Relaxed structures: amorphous SiO2/HfO2 with an oxide layer of 75% Ag and 25% Li

Each slab has the added oxide between SiO2 below and HfO2 above. Learned potentials melted, quenched and relaxed it. DFT then relaxed only its middle, for up to 12 steps.

A slab (Ag6Hf24Li2O100Si24), relaxed in r2SCAN:
156
Lattice="10.5 0 0 0 10.5 0 0 0 29" pbc="T T F"
O 4.485 0.013 5.14
O 4.401 7.62 5.202
O 4.502 2.638 5.686
Si 3.951 9.093 5.739
O 2.312 8.982 5.78
O 3.802 5.15 5.882
Si 5.057 1.201 6.137
O 6.688 1.162 6.302
O 2.048 3.235 6.514
Si 3.596 3.694 6.53
Si 4.222 6.594 6.483
O 0.42 6.954 6.917
Si 1.615 8.083 6.989
O 10.227 4.294 7.139
O 8.996 0.065 7.189
O 5.656 6.439 7.225
O 4.698 9.013 7.202
O 8.428 6.353 7.415
O 2.917 7.122 7.398
Si 7.608 0.792 7.618
Si 0.862 3.185 7.614
O 4.47 0.941 7.654
Si 9.959 5.845 7.656
O 0.477 1.61 7.797
O 0.916 9.347 7.79
Si 10.395 0.1 8.051
O 4.059 3.789 8.078
Si 6.963 6.134 8.117
O 6.933 4.547 8.408
Si 5.059 10.08 8.35
O 8.03 2.126 8.489
O 6.671 10.283 8.517
O 1.39 3.783 9.041
O 10.362 5.885 9.249
Si 7.146 3.225 9.314
O 6.735 7.223 9.328
O 10.101 10.422 9.627
O 5.694 2.565 9.683
Si 4.327 3.457 9.666
O 4.85 9.375 9.806
Si 1.132 5.128 9.913
O 2.412 6.11 10.028
O 4.741 4.88 10.296
Si 5.797 8.042 10.365
O 7.951 3.712 10.593
O 3.162 2.874 10.675
Li 3.104 8.664 10.741
O 4.457 7.307 10.825
Si 3.723 5.89 11.043
O 9.055 8.559 11.096
Si 9.771 10.013 11.158
O 0.704 2.059 11.447
O 1.042 4.539 11.417
Si 1.901 3.122 11.745
O 6.658 8.205 11.716
O 8.961 0.805 11.784
O 8.335 6.002 11.849
Si 7.996 4.385 12.072
Si 8.178 7.635 12.131
O 0.541 9.829 12.129
Si 9.91 1.98 12.446
O 3.415 5.583 12.54
O 2.584 8.421 12.454
O 9.232 3.471 12.707
O 6.693 4.188 12.949
Ag 1.239 6.214 13.127
O 2.241 3.131 13.289
Si 1.642 9.445 13.265
O 8.557 7.931 13.643
Ag 4.35 8.002 13.552
O 2.398 0.236 13.853
O 10.386 1.549 13.926
O 0.959 8.546 14.501
Ag 6.678 0.075 14.603
O 7.516 2.039 14.569
Ag 9.368 6.069 14.569
Hf 5.985 3.373 14.727
O 4.367 2.24 14.77
Ag 3.377 5.549 14.899
O 5.886 8.608 14.892
Hf 2.309 2 14.997
O 5.594 5.392 15.209
Li 9.129 8.874 15.221
Hf 9.317 2.345 15.436
Ag 3.99 10.042 15.49
O 1.236 6.162 15.725
O 0.717 3.188 15.835
O 8.706 4.369 15.818
Si 1.224 7.781 15.939
Hf 6.262 7.069 15.959
O 9.268 0.509 16.297
O 8.16 7.29 16.373
O 1.857 0.614 16.494
O 6.15 3.133 16.7
O 2.566 8.358 16.691
O 3.074 3.114 16.815
O 0.01 8.361 16.887
O 4.957 0.274 17.419
Hf 1.508 4.321 17.37
Si 8.68 4.387 17.458
Hf 4.734 2.297 17.64
O 8.606 2.775 17.659
O 5.249 7.332 17.719
O 7.531 9.468 17.728
Hf 1.049 10.122 17.93
Hf 8.601 0.782 18.108
O 10.106 4.881 18.147
O 7.516 5.349 18.087
O 2.57 5.835 18.097
Hf 8.753 7.861 18.193
Hf 3.24 7.608 18.514
O 10.463 1.311 18.62
O 4.776 4.156 18.946
Hf 5.926 9.83 18.884
O 6.776 1.266 19.006
O 9.668 9.532 19.033
O 1.694 3.365 19.223
Hf 5.852 5.846 19.166
O 1.512 8.27 19.163
O 1.985 0.271 19.6
O 7.161 7.688 19.62
O 4.371 1.744 19.697
O 4.217 9.299 19.788
O 9.683 6.95 19.914
O 4.212 6.72 20.237
Hf 0.781 1.801 20.373
Hf 3.419 3.527 20.429
Hf 0.343 5.337 20.753
Hf 0.229 8.76 20.785
Hf 6.043 1.795 20.901
O 6.786 5.431 20.875
O 6.895 10.211 20.933
O 2.35 5.081 21.078
Hf 3.254 10.49 21.313
O 10.444 3.415 21.359
Hf 8.116 7.033 21.394
O 10.402 0.247 21.456
O 2.502 1.919 21.485
O 5.136 3.542 21.587
O 1.968 9.045 21.617
O 7.924 2.122 21.651
O 0.882 6.956 21.864
Hf 2.973 7.114 21.868
O 9.058 8.713 22.012
O 4.97 0.733 22.137
O 9.18 5.455 22.101
Hf 8.692 0.371 22.571
Hf 5.777 5.255 22.61
O 4.09 8.847 22.569
Hf 6.01 9.298 22.55
O 6.575 7.326 22.721
Hf 8.816 3.498 22.785
O 4.023 5.987 23.112
O 7.162 4.257 23.584
O 9.414 1.843 23.69
O 7.25 10.179 23.741

A slab (Ag6Hf24Li2O100Si24), relaxed in r2SCAN:
156
Lattice="10.5 0 0 0 10.5 0 0 0 28" pbc="T T F"
O 0.985 2.749 5.061
O 1.237 5.369 5.188
O 4.037 5.784 5.259
O 2.121 0.061 5.435
O 10.129 0.573 5.436
O 2.299 7.861 5.413
O 9.185 4.072 5.644
O 6.572 4.59 5.747
Si 2.515 6.272 5.736
O 8.583 8.67 5.74
Si 1.067 1.28 5.77
O 7.373 2.01 5.823
Si 0.334 4.105 5.758
O 6.233 7.219 5.807
Si 5.492 5.781 6.073
Si 7.741 3.559 6.275
Si 1.964 9.177 6.31
Si 9.562 9.841 6.349
O 6.373 9.893 6.28
Si 7.108 8.425 6.439
Si 7.122 0.737 6.838
O 0.416 9.106 6.86
O 1.441 1.63 7.339
O 8.574 0.166 7.365
O 0.587 4.054 7.359
O 2.531 6.176 7.354
O 5.068 5.57 7.633
O 2.905 9.26 7.636
O 7.752 3.458 7.93
O 3.155 3.699 7.904
O 7.347 8.009 7.999
O 6.284 1.317 8.095
Si 1.657 3.068 8.076
Si 3.575 5.255 8.188
Si 7.397 2.326 9.02
Li 5.072 0.031 9.118
Si 2.111 9.5 9.164
O 0.659 10.382 9.168
O 8.754 1.535 9.348
Si 7.569 8.524 9.534
O 1.243 2.873 9.622
O 3.508 5.485 9.742
O 3.271 0.042 9.771
Si 9.78 0.369 9.884
O 8.789 9.534 9.927
O 1.948 8.212 10.023
O 6.074 9.12 10.048
O 6.783 2.924 10.349
O 7.466 7.284 10.589
O 4.828 1.563 11.053
O 10.3 1.204 11.209
Si 0.979 2.362 11.152
Si 3.51 0.657 11.264
Si 4.039 5.516 11.253
Si 6.098 7.936 11.307
O 4.892 6.887 11.41
Si 5.732 2.818 11.612
O 4.932 4.225 11.592
O 2.296 1.599 11.664
O 0.751 3.66 12.089
O 2.71 5.574 12.165
Ag 2.018 7.952 12.198
O 3.788 9.958 12.316
Ag 7.218 0.214 12.681
O 6.397 8.647 12.685
O 6.369 2.462 13.023
Si 1.771 4.542 13.073
O 2.784 3.527 13.754
Ag 7.846 7.663 13.815
O 0.952 5.542 14.026
Si 3.722 10.084 13.98
O 2.392 0.475 14.233
O 4.996 0.335 14.57
O 3.413 8.58 14.583
Ag 9.624 2.149 14.819
O 7.886 0.489 14.866
O 8.817 6.242 15.014
Ag 9.704 9.844 15.065
Hf 6.349 1.883 15.15
Hf 2.724 2.16 15.214
O 0.841 8.428 15.225
O 0.98 2.908 15.719
O 4.581 2.909 15.742
O 7.703 3.181 15.732
Hf 0.378 6.453 15.703
Si 2.353 8.585 15.899
Li 4.722 6.656 16.162
Ag 7.178 9.333 16.263
Si 8.096 6.521 16.471
O 2.468 7.091 16.593
O 6.607 7.147 16.623
O 2.669 9.811 16.809
O 9.431 7.257 17.131
O 6.263 1.587 17.228
O 0.663 5.23 17.204
O 2.732 1.874 17.295
O 9.65 1.716 17.363
O 7.98 5.208 17.413
O 4.528 5.315 17.434
Hf 7.984 3.059 17.748
Hf 0.85 3.104 17.764
Hf 4.436 3.225 17.792
O 2.615 4.081 18.518
O 7.893 9.852 18.463
O 6.237 3.904 18.635
Hf 2.749 6.052 18.59
Hf 2.658 0.255 18.683
O 9.668 3.92 18.695
O 0.837 9.819 18.714
O 4.492 9.837 18.744
Hf 6.163 5.899 18.755
Hf 9.708 5.928 18.828
Hf 9.662 0.328 18.858
Hf 6.151 0.352 18.89
O 0.976 1.788 19.311
O 4.47 1.849 19.308
O 0.976 6.809 19.297
O 4.445 6.9 19.325
O 7.908 1.763 19.363
O 7.916 6.813 19.358
O 2.684 0.513 20.958
O 6.193 0.517 20.956
O 9.694 0.516 20.951
O 2.682 5.765 20.96
O 6.191 5.77 20.956
O 9.689 5.77 20.962
O 6.19 3.041 21.148
O 9.688 3.044 21.149
O 6.196 8.293 21.146
O 2.687 3.038 21.158
O 2.697 8.29 21.155
O 9.699 8.291 21.154
Hf 0.936 1.923 21.441
Hf 4.439 1.926 21.443
Hf 7.941 1.926 21.437
Hf 0.946 7.174 21.448
Hf 4.446 7.177 21.441
Hf 7.946 7.177 21.442
Hf 2.688 4.509 22.543
Hf 6.191 4.511 22.537
Hf 9.688 4.51 22.543
Hf 2.697 9.759 22.543
Hf 6.199 9.759 22.538
Hf 9.699 9.762 22.539
O 0.94 0.548 22.913
O 4.442 0.55 22.911
O 7.95 0.55 22.907
O 0.94 5.798 22.92
O 4.438 5.801 22.909
O 7.937 5.802 22.915
O 0.934 3.357 22.97
O 4.442 3.361 22.968
O 7.938 3.36 22.966
O 0.951 8.606 22.975
O 4.452 8.609 22.97
O 7.945 8.61 22.968

A slab (Ag6Hf24Li2O100Si24), relaxed in r2SCAN:
156
Lattice="10.5 0 0 0 10.5 0 0 0 28" pbc="T T F"
O 5.09 1.649 5.072
O 2.459 2.173 5.088
O 3.092 10.142 5.055
O 7.808 2.2 5.337
O 2.63 7.328 5.362
Si 3.602 1.123 5.558
O 6.095 4.151 5.599
O 10.441 2.784 5.652
O 2.141 4.635 5.746
O 9.418 0.23 5.816
Si 6.279 2.517 5.789
O 0.182 6.115 5.808
Si 3.26 8.761 5.905
Si 1.507 3.139 5.985
Si 9.194 1.832 6.114
Si 1.749 6.162 6.138
O 4.846 8.746 6.129
O 8.343 5.433 6.245
O 9.32 8.074 6.372
O 6.265 6.781 6.545
Si 6.777 5.261 6.589
Si 9.443 6.507 6.744
O 7.219 9.412 6.667
Si 8.832 9.543 6.768
Si 6.088 8.315 7.035
O 3.617 1.126 7.188
O 6.202 2.205 7.388
O 2.619 8.9 7.383
O 1.699 2.822 7.579
O 8.988 1.961 7.739
O 1.749 6.509 7.745
O 6.53 4.688 8.089
Si 3.077 2.262 8.216
O 4.138 3.494 8.316
O 9.324 9.931 8.267
O 9.465 6.393 8.375
Si 5.746 3.326 8.466
Si 2.61 7.685 8.457
O 5.972 8.357 8.668
O 3.969 6.852 8.771
Si 8.794 0.825 8.885
O 7.299 0.471 9.506
O 2.806 1.797 9.723
Si 5.141 7.42 9.731
O 2.128 8.423 9.823
O 6.202 3.007 9.959
Si 9.662 6.166 9.956
O 9.371 1.115 10.427
O 5.978 6.221 10.386
O 8.411 5.203 10.498
O 0.519 5.53 10.466
O 9.302 7.675 10.522
Si 7.901 0.527 11.035
O 4.422 8.166 10.993
Si 2.961 8.885 11.149
Si 3.195 1.526 11.264
O 3.376 10.43 11.322
Si 7.136 5.669 11.359
Si 6.065 2.807 11.553
Ag 10.151 3.327 11.64
O 4.532 2.326 11.767
O 7.975 9.602 11.793
O 7.143 1.636 11.918
Si 8.659 8.116 11.922
O 1.985 1.977 12.236
O 6.518 4.319 12.168
O 7.588 6.925 12.328
O 1.998 8.506 12.402
Ag 0.829 5.71 12.555
O 9.856 8.213 13.007
O 0.458 0.096 13.27
Si 0.77 8.993 13.369
O 9.061 4.065 13.501
Si 1.528 1.303 13.689
O 6.25 2.436 14.266
O 2.697 0.563 14.485
O 0.786 2.47 14.493
Hf 7.316 4.027 14.475
Ag 4.444 1.607 14.675
O 0.702 5.777 14.67
O 0.98 8.596 14.894
Li 7.431 1.231 15.199
Hf 10.291 4.059 15.204
O 6.421 5.619 15.209
Ag 4.592 6.556 15.684
Li 10.42 10.164 15.715
O 8.89 5.6 15.761
Hf 10.104 7.262 15.781
O 8.455 2.971 15.852
O 8.926 8.906 15.89
Ag 2.689 9.408 16.548
Ag 2.526 2.117 16.846
O 0.999 0.449 17.009
O 7.287 0.587 17.004
O 0.751 4.285 17.107
O 6.243 4.005 17.25
Hf 7.409 5.763 17.182
O 6.37 7.593 17.193
O 0.933 7.248 17.262
O 3.588 7.463 17.396
O 3.449 3.979 17.633
Hf 7.702 9.191 17.591
Hf 7.599 2.462 17.784
Hf 2.415 5.739 17.845
O 8.847 7.176 17.854
O 8.576 4.396 18.304
O 9.359 1.994 18.603
O 9.323 9.544 18.73
Hf 0.316 0.534 18.828
Hf 10.383 3.826 18.883
Hf 5.041 4.114 18.892
Hf 5.132 7.486 18.87
Hf 10.43 7.761 18.964
O 6.327 5.822 19.18
O 6.304 2.498 19.327
O 0.961 5.756 19.341
O 3.797 5.837 19.292
O 6.408 9.044 19.28
O 1.243 2.315 19.378
O 1.264 9.235 19.379
O 5.193 0.532 21.025
O 10.444 0.537 21.013
O 5.189 4.027 21.027
O 10.439 4.033 21.014
O 5.19 7.523 21.026
O 10.441 7.535 21.015
O 2.473 0.532 21.209
O 7.721 0.53 21.218
O 2.469 4.036 21.211
O 7.716 4.027 21.227
O 2.47 7.535 21.211
O 7.719 7.529 21.222
Hf 1.355 2.283 21.492
Hf 6.604 2.277 21.513
Hf 1.354 5.784 21.495
Hf 6.604 5.779 21.513
Hf 1.355 9.284 21.495
Hf 6.607 9.28 21.509
Hf 3.939 0.53 22.606
Hf 9.196 0.531 22.604
Hf 3.937 4.032 22.607
Hf 9.196 4.029 22.605
Hf 3.938 7.531 22.607
Hf 9.194 7.53 22.605
O 2.792 2.283 23.022
O 5.234 2.278 22.986
O 8.049 2.277 23.038
O 10.492 2.284 22.971
O 2.792 5.785 23.026
O 5.235 5.776 22.986
O 8.05 5.782 23.035
O 10.49 5.782 22.971
O 2.791 9.282 23.029
O 5.234 9.28 22.976
O 8.048 9.282 23.035
O 10.49 9.286 22.97

A slab (Ag6Hf24Li2O100Si24), relaxed in r2SCAN:
156
Lattice="10.5 0 0 0 10.5 0 0 0 28" pbc="T T F"
O 4.387 8.602 5.097
O 2.157 7.042 5.237
O 7.006 9.18 5.262
O 1.742 9.541 5.315
O 4.971 0.527 5.507
O 9.665 8.575 5.524
Si 2.89 8.423 5.672
Si 5.517 9.542 5.813
O 10.315 5.756 5.916
O 10.125 0.453 6.044
O 5.868 2.868 5.951
O 2.182 4.626 5.976
O 7.888 6.806 6.02
O 8.047 4.34 6.121
Si 8.16 8.385 6.095
Si 0.329 9.527 6.134
Si 1.388 6 6.214
O 3.144 2.26 6.26
Si 4.702 1.822 6.418
O 0.4 2.81 6.435
Si 8.85 5.644 6.585
Si 1.938 3.24 6.739
Si 7.188 3.207 6.843
Si 9.874 1.693 7.016
O 8.286 2.009 6.999
O 3.113 8.473 7.289
O 5.635 9.435 7.427
O 1.496 6.551 7.745
O 8.072 8.752 7.69
O 0.643 9.047 7.672
O 4.987 1.571 8.011
O 8.966 5.626 8.208
Si 1.843 8.073 8.213
O 1.97 3.516 8.324
O 6.578 3.609 8.313
O 10.328 1.296 8.501
Si 6.776 9.222 8.554
Ag 3.381 0.516 9.147
Si 5.388 2.836 9.058
O 4.295 3.975 9.178
O 7.094 0.079 9.344
O 6.102 8.16 9.522
Si 2.747 3.913 9.743
Si 8.447 5.801 9.718
O 2.272 8.015 9.757
Si 0.258 0.945 10.036
O 6.819 5.709 9.978
O 2.228 5.405 10.111
O 1.671 0.255 10.275
O 8.187 2.303 10.265
O 5.716 2.012 10.435
O 9.309 4.645 10.41
O 8.85 7.184 10.484
Si 7.12 1.138 10.557
Si 5.934 6.963 10.581
Si 2.742 6.789 10.737
O 9.659 0.024 10.822
O 0.219 2.426 10.77
O 4.37 6.7 10.825
Si 9.316 3.171 10.998
O 2.872 3.06 11.085
O 7.406 0.43 11.971
O 6.651 7.437 11.95
Si 8.275 7.394 12.021
O 2.067 7.053 12.177
Ag 4.832 3.603 12.347
Si 8.939 10.346 12.288
Ag 1.85 0.745 12.502
O 9.044 3.368 12.575
O 8.858 8.754 12.603
Li 1.889 3.431 12.695
O 0.552 4.959 12.928
O 8.652 6.079 12.865
Si 9.481 4.763 13.305
Si 1.66 6.095 13.447
O 9.675 0.544 13.508
O 2.942 5.142 13.73
O 6.008 4.73 13.94
O 1.597 2.172 14.121
Li 10.099 2.122 14.553
O 1.003 6.845 14.677
O 9.068 4.491 14.816
Hf 4.373 4.867 15.107
Ag 9.97 9.667 15.121
O 4.277 2.837 15.32
Hf 7.333 5.455 15.344
O 7.817 7.322 15.341
Hf 2.198 2.578 15.928
O 5.148 6.521 15.852
Ag 2.011 8.227 15.89
O 0.25 2.837 16.549
Ag 0.221 5.403 16.462
O 2.795 4.444 16.609
O 6.231 4.214 16.696
O 6.768 1.34 16.952
O 9.959 8.68 16.97
O 3.489 9.241 16.952
O 6.619 9.085 17.112
O 3.231 1.455 17.17
Hf 5.181 2.341 17.18
O 8.44 5.665 17.252
Hf 8.137 7.739 17.269
Hf 4.864 7.812 17.465
O 3.468 6.601 18.241
O 6.488 6.757 18.33
Hf 10.235 2.52 18.447
Hf 6.852 0.028 18.509
O 8.919 0.91 18.468
O 1.065 0.953 18.48
Hf 6.976 4.856 18.535
Hf 3.124 4.787 18.63
Hf 10.309 9.852 18.622
Hf 3.199 10.392 18.584
O 5.052 1.033 18.787
O 4.963 3.85 18.872
O 1.419 3.721 19.04
O 8.511 3.606 19.053
O 8.434 8.912 19.072
O 1.597 9.028 19.102
O 4.892 9.043 19.117
O 3.236 4.959 20.727
O 6.738 4.955 20.726
O 10.235 4.958 20.726
O 3.243 10.204 20.722
O 6.737 10.207 20.724
O 10.243 10.209 20.721
O 3.239 2.43 20.913
O 6.734 2.43 20.917
O 10.236 2.433 20.919
O 3.236 7.679 20.923
O 6.741 7.677 20.914
O 10.233 7.681 20.92
Hf 1.487 3.548 21.205
Hf 4.986 3.55 21.208
Hf 8.485 3.548 21.208
Hf 1.486 8.795 21.205
Hf 4.989 8.796 21.206
Hf 8.486 8.797 21.205
Hf 3.239 0.96 22.304
Hf 6.735 0.962 22.308
Hf 10.238 0.96 22.306
Hf 3.233 6.209 22.313
Hf 6.737 6.211 22.31
Hf 10.232 6.21 22.311
O 1.49 2.106 22.729
O 4.984 2.111 22.735
O 8.484 2.11 22.735
O 1.484 4.914 22.681
O 4.983 4.917 22.683
O 8.484 4.918 22.681
O 1.48 7.356 22.735
O 4.989 7.359 22.733
O 8.482 7.362 22.74
O 1.491 10.164 22.677
O 4.99 10.167 22.679
O 8.49 10.171 22.673

A slab (Ag6Hf24Li2O100Si24), relaxed in r2SCAN:
156
Lattice="10.5 0 0 0 10.5 0 0 0 28" pbc="T T F"
O 2.104 0.169 5.516
O 1.002 2.716 5.453
O 2.278 7.878 5.474
O 9.487 4.816 5.57
O 1.642 5.239 5.581
O 3.65 2.209 5.718
O 10.461 9.365 5.777
Si 0.465 4.179 5.995
Si 2.14 1.703 6.067
Si 1.547 9.244 6.056
O 7.857 9.764 6.123
O 6.905 5.936 6.218
O 4.192 6.049 6.16
Si 2.596 6.413 6.179
O 9.032 7.354 6.161
O 5.622 3.816 6.317
Si 8.516 5.862 6.431
O 6.033 1.217 6.489
Si 9.152 8.893 6.589
Si 4.952 2.414 6.665
Si 5.515 5.344 6.833
Ag 10.01 1.631 7.119
Si 6.982 0.121 7.192
O 0.287 3.91 7.585
O 2.01 1.713 7.704
O 2.138 6.531 7.734
O 1.738 9.137 7.66
O 8.753 5.523 7.995
O 6.092 9.52 8.022
O 8.085 0.843 8.175
O 4.447 2.524 8.216
O 9.304 9.105 8.224
O 5.449 5.414 8.468
O 3.814 0.083 8.584
Si 2.284 7.912 8.557
Si 3.244 1.565 8.746
Si 9.769 4.477 8.685
O 3.886 8.082 8.805
Si 4.805 9.402 8.993
Si 9.242 0.038 9.094
O 0.201 0.604 9.115
O 8.829 3.267 9.339
O 3.119 4.652 9.608
O 0.492 4.567 9.856
Si 4.577 5.303 9.926
O 2.379 2.242 9.952
O 1.69 7.698 10.015
Si 1.909 3.84 10.313
O 5.423 9.647 10.433
O 8.642 0.606 10.532
Li 0.939 1.097 10.742
Si 8.434 2.337 10.72
O 4.139 6.638 10.788
O 6.808 2.342 10.892
O 5.411 4.455 11.009
Si 2.811 7.505 11.22
Ag 6.471 8.124 11.303
O 3.174 9.022 11.66
Si 5.713 3.083 11.839
O 1.982 3.6 11.913
O 4.308 2.258 11.957
O 9.282 2.774 11.965
O 2.087 0.905 12.314
O 7.35 6.618 12.36
O 2.007 6.766 12.377
Ag 8.508 10.003 12.456
Si 2.822 2.381 12.673
O 9.946 7.448 12.668
Ag 5.738 10.4 12.755
Si 2.585 9.925 12.898
Li 8.732 4.189 13.191
O 6.28 3.205 13.34
Si 8.499 7.132 13.397
Si 0.909 7.496 13.38
O 1.298 9.103 13.414
Ag 5.62 6.931 13.878
O 3.735 10.203 13.964
O 7.993 8.533 14.072
O 7.368 0.87 14.207
O 2.794 2.642 14.217
O 8.755 5.846 14.32
Ag 10.184 1.922 14.595
Si 6.982 2.409 14.652
O 1.071 6.706 14.732
O 8.312 3.317 14.843
O 3.989 7.606 15.094
O 10.02 9.351 15.699
Hf 8.118 9.96 15.725
O 3.923 4.72 15.804
Hf 2.683 6.27 15.877
Hf 4.102 9.529 15.928
O 6.061 2.358 15.965
Hf 8.359 5.021 16.137
O 6.088 9.471 16.139
Hf 2.693 2.926 16.241
O 0.96 1.85 16.437
O 6.518 5.442 16.447
O 3.799 0.951 16.587
O 1.449 4.641 16.58
O 8.589 1.035 16.821
O 1.967 8.32 16.826
O 9.562 6.399 17.039
O 9.244 3.785 17.433
Hf 10.29 8.465 17.401
O 8.235 8.756 17.451
Hf 5.09 4.982 17.744
Hf 5.353 1.777 17.77
O 3.832 3.184 17.85
O 4.31 8.872 17.821
Hf 10.165 1.639 17.908
O 3.37 6.178 17.865
Hf 0.241 5.004 18.111
Hf 6.391 8.662 18.199
O 0.218 10.22 18.513
O 6.095 3.437 18.641
Hf 2.8 7.892 18.57
O 5.993 0.055 18.721
O 5.84 6.797 18.699
O 0.831 6.987 18.734
O 0.699 3.192 18.807
O 2.079 1.602 20.367
O 7.326 1.598 20.355
O 2.082 5.1 20.374
O 7.329 5.105 20.358
O 2.079 8.595 20.367
O 7.327 8.597 20.362
O 4.799 1.591 20.555
O 10.054 1.601 20.557
O 4.804 5.094 20.564
O 10.055 5.097 20.561
O 4.802 8.591 20.561
O 10.053 8.599 20.555
Hf 5.915 3.343 20.839
Hf 5.921 6.844 20.849
Hf 0.67 10.348 20.847
Hf 5.916 10.343 20.844
Hf 0.672 3.349 20.855
Hf 0.673 6.848 20.852
Hf 8.582 1.597 21.941
Hf 8.582 5.097 21.944
Hf 8.585 8.598 21.944
Hf 3.335 1.59 21.952
Hf 3.338 5.091 21.957
Hf 3.334 8.589 21.952
O 2.043 3.342 22.33
O 7.29 3.35 22.306
O 2.042 6.85 22.329
O 7.292 6.849 22.323
O 2.043 10.347 22.318
O 7.291 10.354 22.313
O 4.486 3.337 22.374
O 9.73 3.346 22.376
O 4.486 6.839 22.379
O 9.732 6.85 22.37
O 4.486 10.34 22.377
O 9.732 10.348 22.37

A slab (Ag6Hf24Li2O100Si24), relaxed in r2SCAN:
156
Lattice="10.5 0 0 0 10.5 0 0 0 28" pbc="T T F"
O 3.56 4.599 5.115
O 1.228 3.155 5.317
O 5.62 2.829 5.441
O 6.222 5.467 5.369
O 1.014 5.761 5.467
O 0.452 0.403 5.712
O 6.392 0.08 5.826
Si 5.069 4.354 5.761
Si 2.032 4.522 5.766
O 8.871 6.285 5.782
O 6.923 8.059 5.89
O 0.21 8.219 5.972
Si 7.275 6.494 6.124
Si 0.953 1.858 6.279
Si 10.4 6.647 6.269
Si 6.131 1.59 6.393
Si 10.399 9.663 6.645
Si 7.186 9.444 6.705
O 8.786 9.761 6.815
O 2.431 1.623 6.888
O 7.603 1.926 6.952
O 10.278 2.245 7.333
O 4.848 4.446 7.368
O 2.263 4.556 7.378
O 5.017 1.381 7.546
O 8.531 4.134 7.708
O 7.056 6.276 7.715
Si 8.781 2.547 7.84
O 0.083 6.417 7.879
Si 3.51 1.493 8.08
O 0.661 9.747 8.09
O 6.623 9.384 8.24
Si 3.548 4.322 8.337
Si 7.683 5.137 8.646
O 3.064 0.186 8.889
O 3.448 2.837 8.985
O 5.064 7.438 9.087
Si 1.53 10.272 9.325
O 8.759 2.115 9.405
Si 10.364 6.14 9.48
Si 6.081 8.643 9.544
O 3.794 5.298 9.611
O 6.396 4.951 9.669
O 8.879 5.508 9.68
O 0.628 0.966 9.98
Si 5.179 6.069 9.954
O 10.316 7.559 10.213
O 0.973 5.218 10.287
O 7.293 7.76 10.277
O 1.719 9.105 10.389
Si 9.64 1.319 10.519
O 5.505 9.734 10.534
O 8.712 0.021 10.907
Si 0.748 8.242 11.373
O 5.407 6.641 11.506
Li 6.353 0.42 11.624
Ag 3.794 9.895 11.709
Si 6.955 7.369 11.838
O 9.796 2.18 11.882
Ag 8.114 4.293 12.025
Si 1.08 5.462 11.953
O 1.622 7.043 12.042
Si 8.748 9.683 12.331
O 10.081 8.791 12.37
O 10.11 5.304 12.48
O 7.345 8.879 12.501
O 1.978 9.804 12.74
O 7.549 6.349 12.875
O 2.131 4.657 12.953
Ag 3.82 7.421 12.984
O 5.564 1.018 13.188
O 8.853 0.314 13.484
Si 9.691 1.742 13.487
Ag 6.95 2.425 13.816
Si 1.771 0.098 14.093
O 0.663 1.334 14.054
O 8.943 2.89 14.3
Ag 9.5 5.514 14.465
Si 2.221 4.845 14.605
O 3.062 0.881 14.667
Hf 5.003 0.15 14.831
O 2.237 6.474 14.816
Ag 7.891 7.65 14.847
O 4.04 8.849 14.833
O 1.199 9.468 15.202
O 6.679 9.588 15.223
O 3.6 4.257 15.267
Li 1.841 2.231 15.444
O 1.019 4.081 15.431
Hf 2.616 8.075 15.873
O 9.058 5.683 16.526
O 5.553 0.87 16.699
O 8.987 8.846 16.667
O 1.546 0.926 16.847
O 9.066 0.873 16.941
O 5.604 6.026 16.883
Hf 0.124 9.926 16.992
Hf 7.396 10.026 16.978
Hf 4.067 4.621 17.183
Hf 0.136 4.638 17.331
O 2.119 5.442 17.269
Hf 7.359 5.01 17.391
O 1.214 8.308 17.539
O 5.895 3.55 17.607
O 3.675 7.83 17.616
O 8.704 3.657 17.98
O 3.515 2.91 18.078
O 6.471 8.808 18.211
O 0.528 2.977 18.414
Hf 5.337 1.755 18.461
Hf 2.046 1.606 18.573
Hf 9.182 1.88 18.637
Hf 5.459 7.24 18.575
Hf 2.033 6.862 18.673
O 7.25 0.958 18.896
O 0.22 0.396 19.029
O 0.335 5.791 19.013
O 3.772 0.561 19.09
O 3.853 5.774 19.087
O 7.077 5.93 19.051
O 1.992 1.781 20.727
O 5.495 1.785 20.725
O 8.986 1.788 20.729
O 2.008 7.031 20.721
O 5.501 7.034 20.721
O 8.994 7.035 20.727
O 2 4.503 20.92
O 5.5 4.506 20.923
O 9 4.509 20.93
O 1.997 9.755 20.916
O 5.501 9.759 20.915
O 8.999 9.758 20.919
Hf 0.248 0.371 21.21
Hf 3.748 0.373 21.205
Hf 7.248 0.377 21.208
Hf 0.253 5.619 21.21
Hf 3.752 5.622 21.207
Hf 7.249 5.625 21.213
Hf 1.998 3.035 22.313
Hf 5.497 3.035 22.313
Hf 8.996 3.036 22.317
Hf 2.002 8.284 22.305
Hf 5.501 8.287 22.305
Hf 9 8.288 22.31
O 0.242 1.739 22.683
O 3.747 1.741 22.68
O 7.241 1.743 22.685
O 0.252 4.181 22.742
O 3.746 4.185 22.738
O 7.247 4.186 22.742
O 0.257 6.99 22.677
O 3.756 6.992 22.678
O 7.246 6.994 22.685
O 0.25 9.431 22.736
O 3.749 9.434 22.73
O 7.252 9.437 22.733
